Relaxed surfaces of Y6Ni23 (R3m)

Miller indices refer to the conventional cell with roughly a = 4.9 Å, c = 59.0 Å. A slab's termination, or an adsorbate's site, needn't be the most stable one. Unless it was free, the lattice is the bulk crystal's, which may come from another functional.

A (0001) slab (46 Ni and 12 Y atoms, net moment 16.1 μB), relaxed in r2SCAN with the first 30 atoms held:
58
Lattice="4.8672 0 0 0 8.4303 0 0 0 34.9552" pbc="T T F"
Y 2.434 1.405 11.879
Y 0 5.62 11.879
Ni 0 1.405 13.659
Ni 1.217 3.513 13.659
Ni 3.65 3.513 13.659
Ni 2.434 5.62 13.659
Ni 1.217 7.728 13.659
Ni 3.651 7.728 13.659
Ni 0 0 15.611
Y 2.434 1.405 15.619
Ni 0 2.81 15.612
Ni 2.434 4.215 15.611
Y 0 5.62 15.619
Ni 2.434 7.025 15.612
Ni 0 1.391 17.557
Ni 1.229 3.52 17.557
Ni 3.639 3.52 17.557
Ni 2.434 5.606 17.557
Ni 1.205 7.735 17.557
Ni 3.662 7.735 17.557
Y 2.434 1.405 19.4
Ni 0 2.81 19.437
Y 0 5.62 19.4
Ni 2.434 7.025 19.437
Ni 0 1.388 21.311
Ni 1.232 3.521 21.311
Ni 3.635 3.521 21.311
Ni 2.434 5.603 21.311
Ni 1.202 7.737 21.311
Ni 3.666 7.737 21.311
Ni 0 8.409 7.874
Y 2.434 1.407 8.246
Y 0 5.617 8.313
Ni 0 1.423 9.741
Ni 1.218 3.524 9.756
Ni 3.649 3.524 9.756
Ni 2.434 5.612 9.778
Ni 1.225 7.714 9.765
Ni 3.642 7.714 9.765
Ni 0 0.01 11.691
Ni 0 2.816 11.676
Ni 2.434 4.205 11.686
Ni 2.434 7.019 11.687
Y 0 5.618 23.13
Y 2.434 1.408 23.154
Ni 0 2.798 23.258
Ni 2.434 4.222 23.27
Ni 2.434 7.038 23.267
Ni 0 8.424 23.28
Ni 0 1.388 25.217
Ni 1.224 3.526 25.193
Ni 3.643 3.526 25.193
Ni 2.434 5.628 25.181
Ni 1.217 7.717 25.205
Ni 3.65 7.717 25.205
Y 2.434 1.405 26.728
Y 0 5.622 26.656
Ni 0 2.832 27.089

A (0001) slab (23 Ni and 6 Y atoms, net moment 8 μB), relaxed in r2SCAN with the first 15 atoms held:
29
Lattice="4.8672 0 0 -2.4336 4.2152 0 0 0 34.2332" pbc="T T F"
Y 2.434 1.405 11.879
Ni 0 1.405 13.659
Ni -1.217 3.513 13.659
Ni 1.217 3.513 13.659
Ni 0 0 15.611
Y 2.434 1.405 15.619
Ni 0 2.81 15.612
Ni 0 1.391 17.557
Ni -1.229 3.52 17.557
Ni 1.229 3.52 17.557
Y 2.434 1.405 19.4
Ni 0 2.81 19.437
Ni 0 1.388 21.311
Ni -1.232 3.521 21.311
Ni 1.232 3.521 21.311
Ni 0 0 7.882
Y 2.434 1.405 8.179
Ni 0 1.413 9.765
Ni -1.21 3.509 9.765
Ni 1.21 3.509 9.765
Ni 0 0 11.701
Ni 0 2.81 11.687
Y 2.434 1.405 23.113
Ni 0 0 23.278
Ni 0 2.81 23.276
Ni 0 1.404 25.202
Ni -1.218 3.513 25.202
Ni 1.218 3.513 25.202
Y 2.434 1.405 26.585

A (10-11) slab (69 Ni and 18 Y atoms, net moment 23.1 μB), relaxed in r2SCAN with the first 33 atoms held:
87
Lattice="4.8672 0 0 -2.4336 19.7053 0 0 0 27.7621" pbc="T T F"
Ni 0 4.235 11.577
Y 2.434 2.46 11.703
Ni 0 0.31 11.854
Y 0 18.671 11.953
Ni 0 13.934 12.292
Ni 0 6.283 12.839
Ni -1.215 15.92 12.853
Ni 1.215 15.92 12.853
Ni 0 2.361 13.119
Ni -1.202 12.017 13.124
Ni 1.202 12.017 13.124
Ni 1.205 8.273 13.394
Ni 3.662 8.273 13.394
Ni 2.434 18.047 13.406
Ni 1.217 4.386 13.678
Ni 3.651 4.386 13.678
Ni 2.434 14.017 13.694
Ni 1.219 0.461 13.96
Ni 3.648 0.461 13.96
Ni 2.434 10.198 13.967
Ni 2.434 6.383 14.24
Ni 2.434 2.452 14.521
Y 0 17.427 14.859
Ni 2.434 16.071 14.958
Y 0 13.955 15.107
Ni 2.434 12.169 15.253
Y 0 10.262 15.371
Ni 2.434 8.425 15.517
Y 0 6.491 15.641
Ni 2.434 4.536 15.781
Y 0 2.76 15.908
Ni 2.434 0.611 16.059
Y 2.434 18.971 16.157
Y 2.434 18.26 7.571
Ni 2.434 0.012 7.763
Ni 2.434 13.704 8.283
Ni -1.235 15.707 8.651
Ni 1.235 15.707 8.651
Ni 2.434 5.974 8.847
Ni -1.256 11.738 9.035
Ni 1.256 11.738 9.035
Ni 2.434 2.003 9.079
Ni 0 17.736 9.058
Ni 0 13.726 9.181
Ni 1.257 7.993 9.321
Ni 3.61 7.993 9.321
Ni 1.243 4.04 9.551
Ni 3.624 4.04 9.551
Ni 1.2 0.048 9.742
Ni 3.668 0.048 9.742
Ni 0 9.902 9.717
Ni 0 6.049 9.789
Ni 0 2.085 10.099
Y 2.434 17.137 10.622
Ni 0 15.75 10.712
Y 2.434 13.683 10.907
Ni 0 11.925 11.032
Y 2.434 9.98 11.209
Ni 0 8.073 11.311
Y 2.434 6.184 11.455
Ni 2.434 14.283 16.491
Ni 2.434 6.563 17.032
Ni -1.253 16.324 17.12
Ni 1.253 16.324 17.12
Ni 2.434 2.651 17.307
Ni -1.227 12.366 17.297
Ni 1.227 12.366 17.297
Ni 1.226 8.544 17.573
Ni 3.641 8.544 17.573
Ni 0 18.376 17.739
Ni 1.224 4.666 17.883
Ni 3.643 4.666 17.883
Ni 0 14.395 17.888
Ni 1.21 0.745 18.164
Ni 3.657 0.745 18.164
Ni 0 10.509 18.16
Ni 0 6.654 18.457
Ni 0 2.705 18.696
Ni 0 16.411 19.113
Y 2.434 10.575 19.241
Y 2.434 14.379 19.189
Ni 0 12.531 19.321
Y 2.434 18.051 19.283
Ni 0 8.684 19.607
Y 2.434 6.741 19.723
Y 2.434 2.937 19.908
Ni 0 4.766 19.892

A (01-12) slab (69 Ni and 18 Y atoms, net moment 23.4 μB), relaxed in r2SCAN with the first 33 atoms held:
87
Lattice="4.8672 0 0 0 19.855 0 0 0 27.6874" pbc="T T F"
Ni 0 1.539 11.692
Ni 1.229 7.466 11.823
Ni 3.639 7.466 11.823
Ni 2.434 13.232 11.944
Ni 0 5.44 12.25
Ni 1.232 11.183 12.352
Ni 3.635 11.183 12.352
Y 2.434 17.933 12.616
Ni 0 9.226 12.791
Ni 0 19.269 12.805
Ni 1.219 15.055 12.914
Ni 3.649 15.055 12.914
Y 2.434 1.546 13.112
Ni 0 13.017 13.333
Ni 0 3.309 13.365
Y 2.434 5.249 13.642
Ni 0 7.165 13.93
Ni 0 17.016 13.905
Y 2.434 8.991 14.177
Ni 0 1.15 14.475
Ni 0 10.881 14.465
Y 2.434 12.657 14.701
Ni 1.219 18.97 14.895
Ni 3.648 18.97 14.895
Ni 0 5.042 15.031
Ni 0 14.756 15.003
Y 2.434 16.102 15.193
Ni 1.217 3.01 15.451
Ni 3.651 3.01 15.451
Ni 2.434 0.942 15.865
Ni 1.205 6.87 15.995
Ni 3.662 6.87 15.995
Ni 0 12.636 16.117
Ni 1.174 7.976 7.825
Ni 3.693 7.976 7.825
Ni 0 13.851 7.996
Y 0 18.362 8.162
Ni 2.434 5.991 8.252
Ni 1.174 11.761 8.31
Ni 3.694 11.761 8.31
Ni 2.434 9.814 8.543
Ni 2.434 0.039 8.682
Ni 1.203 15.737 8.782
Ni 3.664 15.737 8.782
Ni 2.434 13.687 8.855
Y 0 2.083 9.026
Ni 2.434 3.9 9.251
Y 0 5.903 9.518
Ni 2.434 17.672 9.589
Ni 2.434 7.772 9.806
Y 0 9.612 10.042
Ni 2.434 1.732 10.311
Ni 2.434 11.525 10.287
Y 0 13.293 10.542
Ni 1.181 19.533 10.642
Ni 3.686 19.533 10.642
Ni 2.434 15.361 10.804
Ni 2.434 5.623 10.859
Y 0 16.75 10.99
Ni 1.207 3.598 11.273
Ni 3.66 3.598 11.273
Ni 2.434 4.832 16.419
Ni 1.203 10.608 16.51
Ni 3.664 10.608 16.51
Y 0 17.297 16.823
Ni 2.434 8.639 16.992
Ni 2.434 18.683 17.007
Ni 1.181 14.516 17.164
Ni 3.686 14.516 17.164
Y 0 0.902 17.259
Ni 2.434 2.684 17.529
Ni 2.434 12.469 17.497
Y 0 4.575 17.784
Ni 2.434 6.52 18.03
Y 0 8.443 18.086
Ni 2.434 16.383 18.226
Ni 2.434 10.369 18.532
Y 0 12.169 18.779
Ni 2.434 0.521 18.964
Ni 1.204 18.325 19.029
Ni 3.663 18.325 19.029
Ni 2.434 4.465 19.107
Ni 2.434 14.165 19.13
Ni 1.187 2.464 19.503
Ni 3.68 2.464 19.503
Y 0 15.706 19.654
Ni 0 0.372 19.796

A (10-14) slab (69 Ni and 18 Y atoms, net moment 23.5 μB), relaxed in r2SCAN with the first 33 atoms held:
87
Lattice="4.8672 0 0 0 20.4429 0 0 0 27.5193" pbc="T T F"
Ni 2.434 3.738 11.703
Ni 1.229 5.8 11.837
Ni 3.639 5.8 11.837
Ni 0 13.753 11.764
Ni 0 7.802 12.002
Ni 2.434 18.134 11.968
Y 2.434 11.714 12.345
Y 0 16.838 12.341
Ni 2.434 20.401 12.784
Ni 1.217 2.055 12.915
Ni 3.65 2.055 12.915
Ni 0 9.996 12.854
Ni 0 4.125 13.054
Y 2.434 8.153 13.363
Ni 0 12.272 13.647
Ni 1.215 14.332 13.787
Ni 3.652 14.332 13.787
Ni 0 6.385 13.883
Ni 2.434 16.526 13.892
Ni 1.215 18.715 13.998
Ni 3.653 18.715 13.998
Ni 0 0.336 14.137
Y 2.434 4.518 14.402
Ni 0 2.634 14.941
Ni 1.202 10.568 14.856
Ni 3.666 10.568 14.856
Ni 2.434 12.643 15.002
Y 2.434 0.922 15.431
Y 0 16.219 15.441
Ni 0 4.897 15.755
Ni 2.434 14.912 15.817
Ni 1.205 6.959 15.889
Ni 3.662 6.959 15.889
Ni 0 2.661 7.889
Ni 1.181 4.748 7.939
Ni 3.686 4.748 7.939
Ni 2.434 6.746 7.984
Ni 0 16.958 8.035
Y 2.434 15.466 8.145
Y 0 10.599 8.464
Ni 2.434 2.882 8.758
Ni 1.186 0.857 8.935
Ni 3.682 0.857 8.935
Ni 2.434 8.827 8.895
Ni 0 19.203 8.929
Y 0 6.975 9.429
Ni 2.434 11.148 9.615
Ni 1.225 13.181 9.708
Ni 3.642 13.181 9.708
Ni 0 15.292 9.72
Ni 2.434 5.215 9.849
Ni 2.434 19.493 9.878
Ni 1.24 17.417 9.955
Ni 3.628 17.417 9.955
Y 0 3.347 10.382
Ni 1.227 9.422 10.811
Ni 3.64 9.422 10.811
Ni 2.434 1.451 10.87
Ni 0 11.49 10.935
Y 2.434 15.043 11.345
Y 0 20.196 11.405
Ni 2.434 8.961 16.086
Ni 0 19.289 16.053
Y 0 12.897 16.373
Y 2.434 18.009 16.438
Ni 0 1.103 16.839
Ni 2.434 11.177 16.882
Ni 1.208 3.204 16.968
Ni 3.659 3.204 16.968
Ni 2.434 5.271 17.115
Y 0 9.393 17.314
Ni 1.239 15.628 17.83
Ni 3.628 15.628 17.83
Ni 2.434 7.476 17.871
Ni 2.434 13.569 17.86
Ni 0 17.751 18.072
Ni 1.228 19.861 18.092
Ni 3.64 19.861 18.092
Ni 2.434 1.452 18.166
Y 0 5.611 18.351
Ni 1.192 11.781 18.761
Ni 3.675 11.781 18.761
Ni 2.434 3.72 18.91
Ni 0 13.849 18.876
Y 0 1.936 19.314
Y 2.434 17.589 19.638
Ni 0 16.09 19.756
